Relaxed structures: amorphous SiO2/HfO2 with an oxide layer of 50% Gd and 50% Po

Each slab has the added oxide between SiO2 below and HfO2 above. Learned potentials melted, quenched and relaxed it. DFT then relaxed only its middle, for up to 12 steps.

A slab (Gd4Hf24O110Po4Si24), relaxed in r2SCAN:
166
Lattice="10.5 0 0 0 10.5 0 0 0 30" pbc="T T F"
O 9.397 2.346 5.456
O 0.727 4.237 5.49
O 8.346 4.826 5.463
O 1.41 1.772 5.926
Si 9.644 3.925 5.858
O 10.32 10.194 5.947
O 3.377 3.662 6.133
O 6.551 6.678 6.07
Si 10.37 1.303 6.242
Si 1.814 3.294 6.336
O 2.364 9.515 6.451
Si 7.235 5.285 6.58
O 6.019 4.172 6.725
O 4.699 8.564 6.675
Si 0.819 9.331 6.902
O 4.219 6.012 6.995
Si 4.443 4.417 7.117
Si 5.361 7.169 7.062
O 0.429 7.787 7.23
O 9.6 4.135 7.445
O 7.211 1.935 7.6
Si 3.451 9.07 7.579
O 9.992 1.498 7.824
O 1.483 3.366 7.934
O 7.773 5.666 8.089
O 2.749 7.837 8.417
O 0.869 9.965 8.402
O 4.112 3.984 8.642
Si 0.24 4.218 8.563
Si 1.226 7.245 8.579
O 5.928 7.349 8.59
O 4.053 10.207 8.582
O 0.948 5.666 8.675
Si 10.428 0.563 9.077
O 6.642 10.011 9.114
Po 7.678 2.851 9.164
Si 7.251 6.752 9.256
O 8.297 7.99 9.458
O 5.223 1.593 9.632
Si 5.189 10.459 9.646
O 9.068 0.011 9.664
Si 4.361 2.966 9.867
O 0.699 7.855 9.972
Si 7.901 9.477 9.952
O 10.341 3.78 10.054
O 0.694 1.344 10.217
O 2.968 2.621 10.535
O 5.618 3.751 10.599
O 6.718 6.303 10.716
O 9.043 5.671 10.848
O 4.928 9.627 10.994
Si 1.95 1.532 11.247
O 2.631 0.073 11.267
Si 10.373 4.851 11.359
O 1.183 5.801 11.433
Si 1.306 7.453 11.443
O 2.86 7.951 11.542
O 7.211 1.937 11.554
O 7.661 9.674 11.557
Si 7.772 5.835 11.87
Si 3.557 9.394 11.895
Si 6.212 3.227 12.049
O 7.197 4.433 12.446
Si 7.58 0.596 12.467
O 0.381 8.163 12.518
O 1.503 2.05 12.653
O 9.969 4.202 12.735
O 5.035 2.838 12.988
O 9.066 0.63 13.066
O 8.175 6.78 13.092
O 3.91 9.573 13.434
Gd 9.177 8.781 13.5
O 6.473 0.313 13.575
Gd 10.326 2.367 13.97
Po 4.675 0.817 14.537
O 1.103 5.398 14.703
Gd 9.503 5.597 14.832
O 8.473 3.506 14.91
Po 5.023 4.473 15.177
O 3.141 3.778 15.385
O 9.63 7.875 15.406
O 3.615 6.23 15.531
O 5.732 2.515 15.588
Si 2.295 5.207 15.747
O 0.675 2.538 15.948
O 4.876 10.122 16.075
O 1.986 8.412 16.417
O 0.054 0.082 16.462
Po 7.68 3.324 16.82
Gd 4.003 8.133 16.828
O 8.784 5.212 16.958
Hf 0.216 8.65 16.962
Si 0.074 1.594 17.091
O 5.667 4.98 17.068
O 1.81 5.294 17.271
O 9.033 1.968 17.437
O 10.387 7.171 18.546
O 0.81 1.725 18.6
O 6.506 9.254 18.674
O 6.611 1.72 18.805
O 3.887 6.867 18.829
O 0.522 9.533 18.832
O 3.642 9.464 18.79
Hf 8.937 5.75 18.943
O 7.129 6.74 19.005
O 3.671 1.498 19.099
O 3.723 4.356 19.053
O 7.547 4.238 19.209
Hf 2.004 5.373 19.241
Hf 5.492 5.451 19.208
Hf 5.346 0.245 19.253
Hf 2.077 0.184 19.391
O 10.492 4.464 19.363
Hf 7.036 8.271 20.337
Hf 7.076 2.716 20.439
Hf 0.313 2.781 20.416
Hf 0.072 8.24 20.407
Hf 3.76 2.935 20.505
Hf 3.688 8.121 20.496
O 8.83 9.175 20.521
O 1.988 3.96 20.738
O 5.502 4.054 20.717
O 1.949 6.77 20.817
O 2.002 9.305 20.849
O 8.977 2.083 20.922
O 9.121 6.633 20.903
O 5.309 9.397 20.861
O 1.874 1.481 21.001
O 5.381 6.792 20.964
O 5.422 1.524 21.055
O 0.183 2.794 22.66
O 3.689 2.79 22.657
O 7.189 2.792 22.658
O 0.181 8.046 22.672
O 3.688 8.042 22.669
O 7.189 8.044 22.671
O 0.19 0.266 22.858
O 3.69 0.263 22.855
O 7.191 0.264 22.858
O 0.191 5.519 22.865
O 3.691 5.517 22.861
O 7.192 5.517 22.863
Hf 1.94 1.379 23.141
Hf 5.442 1.379 23.141
Hf 8.94 1.382 23.143
Hf 1.94 6.632 23.155
Hf 5.442 6.63 23.154
Hf 8.94 6.635 23.158
Hf 0.191 4.043 24.247
Hf 3.691 4.041 24.244
Hf 7.192 4.041 24.246
Hf 3.69 9.297 24.25
Hf 0.189 9.299 24.253
Hf 7.19 9.296 24.252
O 1.939 2.749 24.611
O 5.44 2.748 24.613
O 8.939 2.749 24.618
O 1.938 8.002 24.625
O 5.439 8.002 24.626
O 8.938 8.003 24.633
O 1.944 5.189 24.677
O 5.441 5.188 24.676
O 8.942 5.19 24.679
O 1.942 10.444 24.672
O 5.439 10.444 24.672
O 8.941 10.446 24.675

A slab (Gd4Hf24O110Po4Si24), relaxed in r2SCAN:
166
Lattice="10.5 0 0 0 10.5 0 0 0 30" pbc="T T F"
O 9.19 0.723 5.444
O 6.332 1.3 5.423
O 3.861 0.31 5.586
O 1.359 10.039 5.669
O 3.289 8.157 5.85
O 3.444 5.372 6.002
Si 7.74 1.018 6.197
Si 2.856 9.693 6.232
Si 10.483 0.13 6.315
Si 4.929 1.329 6.277
O 4.402 2.863 6.357
Si 3.821 6.833 6.629
O 5.456 6.79 6.646
O 7.414 4.981 6.916
O 1.947 3.514 7.002
Si 3.469 4.04 6.952
O 8.003 7.577 7.012
O 7.447 10.14 6.979
O 9.841 3.925 7.15
O 0.426 1.409 7.185
O 7.867 2.301 7.184
O 9.927 9.384 7.188
Si 6.879 6.454 7.341
Si 0.567 2.962 7.576
Si 8.284 3.799 7.612
Si 8.409 9.022 7.617
O 5.157 0.792 7.81
O 3.045 9.826 7.862
O 3.082 6.84 8.107
O 3.98 4.497 8.457
O 5.314 8.679 8.63
Si 4.472 10.071 8.636
O 6.716 6.516 8.96
O 0.556 2.949 9.194
O 8.104 3.951 9.203
O 8.279 9.181 9.209
Si 3.362 5.858 9.322
Si 5.805 7.546 9.786
O 1.609 8.618 9.943
O 1.819 5.911 9.977
O 4.485 6.652 10.233
O 9.761 7.22 10.232
O 3.878 10.197 10.178
O 1.486 0.73 10.411
Si 1.504 2.357 10.4
O 3.088 2.788 10.479
Si 0.915 7.245 10.46
O 5.724 3.409 10.582
Si 7.254 3.887 10.623
Si 8.493 8.439 10.669
Si 2.338 9.876 10.679
O 6.857 8.069 10.918
O 7.607 5.38 11.219
Si 4.331 3.289 11.47
O 8.331 3.076 11.601
Po 9.551 4.773 11.583
O 0.784 2.846 11.787
O 9.1 9.216 11.905
O 1.068 7.148 12.06
O 3.931 4.606 12.248
O 2.271 9.5 12.289
O 4.601 2.116 12.592
Si 1.809 8.104 13.127
O 9.433 5.9 13.21
Po 1.77 1.857 13.439
O 3.147 7.373 13.627
Si 5.137 2.022 14.144
O 0.279 0.94 14.21
O 6.723 1.759 14.178
Gd 9.295 9.542 14.179
O 1.77 3.65 14.318
Gd 3.668 5.267 14.363
O 7.617 8.181 14.392
O 0.853 8.401 14.398
O 9.409 3.754 14.692
Si 9.041 5.324 14.69
O 4.107 0.94 14.877
O 7.467 5.577 14.978
Po 4.287 8.914 15.03
O 4.791 3.32 15.115
O 5.26 6.935 15.134
Si 6.908 7.105 15.329
O 8.67 0.634 15.797
O 10.081 5.975 15.758
Po 7.799 2.384 15.938
O 2.138 5.813 15.89
Hf 0.731 4.085 16.172
O 5.776 9.257 16.241
O 2.821 8.627 16.433
Hf 1.091 7.4 16.45
O 9.826 8.655 16.556
O 2.415 3.044 16.847
Hf 4.154 2.056 16.867
O 7.398 7.298 16.868
O 6.152 1.436 17.005
O 9.899 2.844 17.011
Si 8.569 8.203 17.529
O 3.941 0.255 17.689
Gd 9.83 0.658 17.874
O 0.662 4.893 18.009
Hf 5.961 10.094 18.042
O 7.935 9.626 18.057
O 1.527 7.696 18.451
O 8.316 2.179 18.706
O 4.403 2.796 18.709
Hf 2.838 9.374 18.747
O 1.199 10.421 18.665
O 9.121 7.371 18.752
O 4.75 8.53 18.912
Gd 2.499 3.956 19.038
Hf 9.625 3.859 19.139
O 0.818 2.483 19.207
O 7.991 4.964 19.415
O 6.179 0.433 19.888
O 3.235 5.817 19.943
O 3.116 0.274 20.276
O 9.735 0.385 20.266
O 10.353 5.42 20.411
Hf 8.39 6.572 20.422
Hf 1.048 6.965 20.362
Hf 4.537 7.182 20.425
Hf 1.179 1.086 20.477
Hf 8.021 1.458 20.509
Hf 4.651 1.745 20.455
O 6.518 7.439 20.781
O 2.811 8.198 20.85
O 6.351 2.717 21.008
O 2.868 2.756 20.952
O 9.512 2.901 20.961
O 9.986 7.97 21.005
O 1.132 1.578 22.564
O 4.628 1.579 22.566
O 8.131 1.578 22.566
O 1.132 6.829 22.569
O 4.629 6.828 22.57
O 8.128 6.83 22.569
O 1.129 4.1 22.757
O 4.63 4.101 22.762
O 8.13 4.101 22.76
O 1.13 9.35 22.76
O 4.633 9.353 22.759
O 8.129 9.35 22.763
Hf 9.88 2.982 23.05
Hf 2.879 2.982 23.05
Hf 6.379 2.983 23.05
Hf 2.881 8.233 23.053
Hf 6.379 8.231 23.056
Hf 9.88 8.232 23.054
Hf 1.131 0.317 24.146
Hf 4.631 0.317 24.147
Hf 8.131 0.316 24.148
Hf 1.13 5.566 24.148
Hf 8.13 5.566 24.149
Hf 4.629 5.566 24.151
O 2.879 1.606 24.523
O 6.381 1.601 24.517
O 9.88 1.602 24.519
O 2.88 6.857 24.525
O 6.377 6.852 24.525
O 9.88 6.853 24.523
O 2.877 4.415 24.577
O 6.381 4.411 24.579
O 9.88 4.413 24.577
O 2.881 9.667 24.576
O 6.379 9.661 24.584
O 9.881 9.663 24.58

A slab (Gd4Hf24O110Po4Si24), relaxed in r2SCAN:
166
Lattice="10.5 0 0 0 10.5 0 0 0 29" pbc="T T F"
O 3.067 4.83 5.055
O 4.667 7.1 5.123
O 5.625 4.54 5.175
O 2.52 8.545 5.25
O 5.421 1.825 5.436
O 1.335 2.779 5.465
O 0.708 10.421 5.507
Si 4.436 5.567 5.569
O 0.04 7.7 5.585
O 4.965 9.688 5.568
O 9.241 5.176 5.695
O 7.597 3.036 5.934
Si 4.02 8.399 5.859
O 3.071 0.876 5.956
Si 5.995 3.208 6.04
Si 1.106 8.886 5.968
Si 1.522 1.25 6.07
Si 2.011 4.146 6.097
Si 4.64 0.647 6.201
Si 10.241 6.297 6.363
O 1.077 5.396 6.551
Si 8.636 4.002 6.665
O 4.352 5.691 7.19
O 9.753 3.099 7.406
O 2.792 3.655 7.45
O 3.855 8.33 7.489
O 1.115 1.322 7.615
O 5.402 3.393 7.564
O 1.316 8.785 7.594
O 5.012 0.699 7.786
O 7.817 4.798 7.821
O 9.558 6.74 7.782
Si 4.153 4.334 8.049
Si 10.461 2.067 8.424
Si 2.661 8.774 8.511
Si 8.626 5.834 8.751
O 7.537 7.112 8.997
O 9.501 0.891 9.056
Si 4.841 0.03 9.232
O 3.254 10.085 9.246
O 5.977 9.361 9.47
O 4.064 4.442 9.609
O 0.321 3.023 9.69
O 2.55 7.682 9.737
O 5.066 6.978 9.829
Si 6.437 7.817 9.92
O 9.112 5.288 10.142
Po 9.209 9.8 10.336
O 5.012 1.149 10.377
Si 3.803 7.355 10.761
Si 3.541 4.394 11.119
Si 0.567 3.333 11.256
O 2.036 3.943 11.254
O 7.064 7.852 11.415
O 7.934 0.067 11.509
O 3.537 5.952 11.607
O 2.839 1.097 11.798
Si 4.361 1.659 11.777
O 9.875 7.788 11.811
O 4.427 3.288 11.887
O 4.149 8.476 11.857
O 0.529 9.999 11.87
O 0.408 1.945 12.043
Gd 8.596 5.987 12.136
O 10.292 4.313 12.357
Si 1.429 0.808 12.543
Si 0.006 8.763 12.905
Gd 6.042 9.355 12.882
O 5.252 1.056 12.964
O 6.859 5.485 13.27
O 1.443 5.718 13.814
O 1.268 8.35 13.774
Po 3.002 6.979 13.927
O 9.304 9.191 13.9
Si 0.313 4.573 13.982
O 1.572 0.529 14.076
Si 5.93 6.057 14.413
O 5.715 7.659 14.399
O 4.419 5.355 14.46
O 7.377 0.301 14.598
O 9.405 5.148 14.551
O 1.022 3.367 14.761
O 4.828 9.863 14.892
Hf 5.549 1.286 15.02
Si 8.544 9.847 15.223
O 6.459 3.096 15.31
O 3.953 2.537 15.471
O 2.809 7.686 15.77
Gd 1.338 9.64 15.771
O 6.384 5.638 15.937
Hf 8.114 4.288 16.038
O 7.715 8.677 15.993
O 9.181 2.776 16.196
O 9.741 10.361 16.168
Hf 2.102 2.849 16.331
Hf 4.958 4.119 16.334
Hf 5.811 8.952 16.423
O 3.025 4.873 16.731
O 5.607 0.501 16.956
O 1.644 0.974 16.955
O 0.77 7.828 17.256
O 4.628 7.602 17.476
Hf 2.58 6.744 17.609
O 6.923 3.689 17.743
O 8.653 5.52 17.656
Gd 9.933 1.616 17.759
O 0.966 3.321 17.873
O 4.465 3.002 18.02
O 7.903 0.863 18.217
Hf 9.894 6.876 18.39
Hf 6.168 1.772 18.54
O 6.615 8.8 18.509
O 1.138 5.871 18.781
O 3.787 5.971 19.239
O 2.74 8.326 19.159
O 9.316 8.462 19.331
O 9.345 3.211 19.485
Hf 7.814 4.49 19.509
Po 5.028 7.782 19.516
Po 1.253 9.78 19.591
Hf 7.987 9.954 19.631
Hf 0.669 4.14 19.66
Hf 4.327 4.116 19.748
O 6.229 0.527 20.123
O 9.771 0.475 20.093
O 2.569 0.6 20.137
O 6.192 3.235 20.053
O 2.535 3.572 20.095
O 9.544 5.726 20.13
O 6.25 5.981 20.059
O 0.913 4.58 21.763
O 4.41 4.578 21.764
O 7.91 4.579 21.762
O 0.912 9.83 21.761
O 4.41 9.828 21.762
O 7.912 9.829 21.759
O 0.913 1.857 21.956
O 4.413 1.856 21.956
O 7.912 1.856 21.955
O 0.913 7.106 21.956
O 4.412 7.105 21.959
O 7.913 7.105 21.955
Hf 2.662 0.743 22.246
Hf 6.161 0.743 22.245
Hf 9.662 0.743 22.244
Hf 2.661 5.992 22.248
Hf 6.162 5.992 22.247
Hf 9.663 5.992 22.247
Hf 0.913 3.328 23.345
Hf 4.412 3.328 23.347
Hf 7.912 3.328 23.346
Hf 0.912 8.579 23.346
Hf 4.413 8.578 23.346
Hf 7.913 8.578 23.343
O 2.659 4.623 23.722
O 6.162 4.624 23.721
O 9.662 4.621 23.719
O 2.66 9.873 23.72
O 6.163 9.874 23.719
O 9.661 9.872 23.716
O 2.663 2.181 23.77
O 6.162 2.182 23.77
O 9.662 2.181 23.769
O 2.662 7.432 23.771
O 6.164 7.433 23.769
O 9.662 7.431 23.771

A slab (Gd4Hf24O110Po4Si24), relaxed in r2SCAN:
166
Lattice="10.5 0 0 0 10.5 0 0 0 29" pbc="T T F"
O 4.816 9.271 5.182
O 5.303 1.534 5.309
O 2.946 6.941 5.405
O 7.318 10.379 5.393
O 1.127 8.597 5.496
O 5.71 4.229 5.609
Si 5.718 0.02 5.756
O 1.994 0.681 5.826
O 5.503 6.865 5.89
Si 4.252 7.87 5.898
O 0.053 6.23 5.973
O 7.854 5.862 6.108
Si 1.434 7.113 6.091
O 9.991 10.393 6.099
Si 5.011 2.874 6.191
O 3.381 3.003 6.156
O 0.699 2.908 6.266
Si 1.025 9.971 6.325
Si 8.499 0.38 6.405
O 8.59 2.023 6.383
Si 6.28 5.552 6.397
Si 2.096 2.129 6.582
Si 9.253 5.872 6.94
Si 9.8 2.844 7.113
O 5.594 0.103 7.379
O 3.852 8.416 7.365
O 9.397 4.352 7.479
O 5.571 2.79 7.735
O 1.685 7.072 7.711
O 8.112 10.235 7.849
O 1.512 9.627 7.855
O 6.005 5.307 7.998
O 2.183 1.842 8.186
O 9.069 6.907 8.204
Si 2.499 8.381 8.246
O 10.091 1.973 8.449
Si 6.66 10.375 8.561
Si 5.738 3.947 8.874
O 6.432 8.89 9.11
Si 0.998 2.362 9.198
O 1.008 3.985 9.333
O 4.327 4.174 9.616
O 6.274 0.967 9.651
Si 9.298 7.297 9.757
O 2.981 8.578 9.837
O 6.957 3.415 9.86
Gd 5.716 7.167 9.956
O 9.536 8.889 10.059
O 0.186 6.517 10.155
Si 0.826 5.078 10.536
O 7.929 6.805 10.49
O 8.61 1.017 10.573
Si 7.173 1.908 10.607
O 1.079 1.702 10.66
O 2.347 5.228 11.091
Si 9.048 10.021 11.133
Si 3.851 4.559 11.164
Si 3.513 9.172 11.374
O 3.863 0.364 11.534
O 10.177 4.48 11.536
O 5.035 8.624 11.492
O 4.929 5.656 11.578
O 3.691 3.111 11.965
O 7.867 9.363 12.027
O 6.631 1.837 12.087
O 10.339 10.364 12.11
Si 0.596 1.289 12.153
Si 3.479 1.615 12.558
O 2.637 8.84 12.665
Po 7.477 7.115 12.833
O 10.093 2.3 12.943
Gd 6.048 10.359 12.91
O 1.951 1.311 13.042
Si 10.248 3.924 13.054
O 1.213 4.347 13.523
O 9.247 7.527 13.684
O 4.389 1.346 13.913
O 9.055 4.45 13.993
O 6.393 8.323 13.976
O 6.716 5.538 14.322
O 7.24 0.788 14.71
Gd 2.592 8.68 14.906
Si 7.978 4.883 15.125
Po 2.268 5.13 15.093
O 3.707 6.813 15.056
O 1.072 6.849 15.292
Po 9.034 0.416 15.464
Hf 9.761 7.607 15.59
Gd 5.683 7.208 15.732
O 4.555 9.186 15.849
O 0.38 9.419 15.836
Po 5.149 1.991 15.868
O 8.438 6.183 16.011
O 8.206 9.123 15.953
O 4.17 3.762 16.103
O 7.661 3.703 16.197
O 0.926 4.181 16.268
O 3.84 1.007 16.951
O 2.487 9.043 17.56
O 9.332 0.222 17.67
O 6.394 0.297 17.688
O 6.022 5.597 17.805
O 2.657 5.766 17.778
O 9.592 8.006 17.756
O 6.089 8.243 17.777
Hf 4.414 9.661 17.817
Hf 4.145 4.312 18.127
Hf 7.787 9.272 18.097
Hf 0.651 9.389 18.076
Hf 0.988 4.163 18.219
Hf 7.616 4.234 18.187
O 9.486 5.112 18.18
O 5.7 2.991 18.292
O 10.497 2.538 18.361
O 2.684 3.277 18.735
O 7.922 2.622 19.341
O 4.235 7.986 19.334
Hf 6.158 1.363 19.396
Hf 9.524 1.353 19.445
Hf 9.567 6.663 19.412
Hf 6.002 6.868 19.414
O 0.851 7.877 19.419
Hf 2.598 6.88 19.456
O 7.839 7.876 19.564
O 0.547 0.015 19.723
O 4.598 0.17 19.696
O 7.811 0.058 19.83
O 0.869 5.425 19.894
O 7.662 5.421 19.883
O 4.341 5.457 19.873
O 2.569 1.339 21.505
O 6.065 1.336 21.506
O 9.569 1.335 21.511
O 2.571 6.589 21.512
O 6.067 6.585 21.515
O 9.566 6.585 21.515
O 2.564 4.062 21.707
O 6.065 4.061 21.706
O 9.57 4.058 21.706
O 2.565 9.314 21.71
O 6.067 9.308 21.705
O 9.566 9.309 21.702
Hf 0.816 5.174 21.999
Hf 4.315 5.176 22
Hf 7.818 5.175 21.997
Hf 0.815 10.425 21.991
Hf 4.318 10.423 21.993
Hf 7.816 10.424 21.992
Hf 2.566 2.586 23.092
Hf 6.064 2.588 23.09
Hf 9.567 2.589 23.093
Hf 2.566 7.839 23.096
Hf 6.067 7.837 23.097
Hf 9.567 7.841 23.094
O 0.824 1.293 23.465
O 4.318 1.293 23.464
O 7.809 1.296 23.462
O 0.815 3.733 23.525
O 4.312 3.733 23.52
O 7.818 3.735 23.517
O 0.823 6.546 23.469
O 4.317 6.543 23.474
O 7.818 6.545 23.47
O 0.812 8.986 23.519
O 4.318 8.983 23.518
O 7.817 8.987 23.518

A slab (Gd4Hf24O110Po4Si24), relaxed in r2SCAN:
166
Lattice="10.5 0 0 0 10.5 0 0 0 29" pbc="T T F"
O 3.835 1.949 5.13
O 5.42 7.312 5.129
O 4.566 9.791 5.212
O 7.179 9.641 5.29
O 4.214 4.76 5.377
O 2.009 0.063 5.564
O 0.617 8.298 5.62
O 9.753 10.49 5.622
O 2.869 7.014 5.668
Si 5.799 8.831 5.695
Si 3.579 0.453 5.773
O 0.619 5.64 5.756
Si 4.319 6.324 5.872
O 7.817 1.751 5.979
Si 3.627 3.347 5.976
Si 8.202 0.136 6.102
Si 0.658 9.84 6.118
O 2.006 3.444 6.154
Si 1.352 7.005 6.216
O 9.778 3.491 6.264
Si 0.667 4.243 6.586
Si 8.435 2.931 6.964
O 5.976 8.555 7.288
O 3.978 0.544 7.351
O 4.425 3.103 7.372
O 7.401 4.099 7.487
O 4.625 6.351 7.475
O 0.725 9.852 7.727
O 8.092 10.269 7.697
O 1.272 7.04 7.85
Si 4.677 1.736 8.21
O 0.771 4.534 8.185
O 9.246 5.956 8.225
O 8.822 2.155 8.331
Si 5.634 7.336 8.301
O 6.238 1.427 8.534
Si 7.887 5.176 8.629
Si 7.788 0.97 8.745
O 6.863 6.361 8.751
Si 10.472 6.825 8.849
O 10 8.281 9.299
Si 0.597 9.497 9.317
O 3.048 5.231 9.529
Si 1.474 4.813 9.634
O 4.733 7.551 9.621
O 4.028 1.756 9.707
O 2.056 9.029 9.905
O 7.806 4.57 10.144
O 0.588 6.074 10.148
O 10.433 0.089 10.324
O 7.895 0.515 10.258
Si 4.07 6.221 10.35
O 1.148 3.63 10.697
O 5.326 5.388 10.953
Si 9.077 0.056 11.267
Si 3.929 1.914 11.308
Si 6.906 5.263 11.324
O 3.108 6.924 11.45
Si 2.555 8.496 11.381
O 3.57 3.514 11.609
O 7.419 6.74 11.703
O 8.746 9.013 11.703
O 2.371 1.496 11.871
Si 2.006 3.101 11.956
O 3.677 9.354 12.102
O 1.16 8.426 12.183
O 4.99 1.281 12.332
O 8.99 0.941 12.595
O 7.119 4.296 12.62
Si 8.242 7.777 12.608
O 9.6 7.034 13.2
O 1.651 3.682 13.432
Si 0.414 7.995 13.512
O 7.428 8.41 13.844
Po 4.074 0.079 13.893
O 4.567 3.791 14.049
Po 3.242 5.311 14.01
O 10.362 9.342 14.224
Gd 8.303 10.467 14.385
Po 6.562 4.277 14.538
O 1.28 7.039 14.503
O 5.356 6.056 14.609
O 5.908 10.318 14.875
O 2.126 0.13 15.107
O 7.871 5.714 15.193
O 4.097 1.649 15.522
Gd 1.841 2.386 15.582
Gd 10.108 5.936 15.597
O 10.283 1.062 15.736
O 2.609 4.681 15.761
Po 6.236 7.562 15.844
O 4.344 8.318 15.999
Hf 0.668 9.739 16.121
O 7.53 1.233 16.215
O 9.816 8.13 16.335
O 9.936 3.702 16.547
Hf 5.537 0.939 16.674
Hf 9.182 1.827 17.239
O 5.415 6.463 17.492
O 2.104 9.285 17.598
O 2.148 2.893 17.685
O 7.451 9.161 17.677
O 7.776 3.255 17.848
O -0.001 6.156 17.8
O 5.249 2.516 17.909
Gd 3.794 4.468 17.876
O 2.755 6.467 18.025
Hf 3.82 8.148 18.012
O 10.209 10.267 18.028
O 8.022 6.301 18.067
O 4.962 10.138 18.098
Hf 9.102 8.047 18.192
Hf 9.252 4.588 18.442
O 9.98 2.452 18.952
Hf 6.549 2.986 19.384
Hf 6.453 6.328 19.406
Hf 1.314 6.362 19.426
Hf 6.487 9.648 19.392
Hf 1.245 9.76 19.401
Hf 1.326 2.906 19.499
O 5.36 4.661 19.468
O 5.236 7.993 19.52
O 0.062 8.066 19.581
O 7.253 1.05 19.724
O 0.158 4.697 19.818
O 2.13 1.046 19.903
O 2.601 4.551 19.869
O 2.568 8.215 19.904
O 7.831 4.604 19.98
O 7.795 8.099 19.959
O 1.319 2.835 21.572
O 6.565 2.851 21.57
O 1.323 6.338 21.573
O 6.568 6.34 21.571
O 1.316 9.844 21.566
O 6.566 9.838 21.563
O 3.843 2.845 21.77
O 9.093 2.844 21.765
O 3.846 6.342 21.766
O 9.098 6.338 21.76
O 3.843 9.843 21.758
O 9.09 9.84 21.77
Hf 2.731 8.093 22.05
Hf 2.728 1.092 22.052
Hf 7.981 1.093 22.052
Hf 2.73 4.593 22.058
Hf 7.977 4.593 22.055
Hf 7.979 8.088 22.052
Hf 5.314 9.842 23.146
Hf 0.064 2.84 23.154
Hf 5.314 2.844 23.156
Hf 0.063 6.338 23.153
Hf 5.316 6.343 23.156
Hf 0.066 9.839 23.151
O 1.357 1.087 23.526
O 6.607 1.094 23.519
O 1.357 4.588 23.528
O 6.608 4.595 23.53
O 1.358 8.095 23.52
O 6.608 8.093 23.523
O 4.167 1.091 23.578
O 9.418 1.093 23.579
O 4.167 4.596 23.587
O 9.416 4.593 23.582
O 4.167 8.096 23.577
O 9.417 8.085 23.579
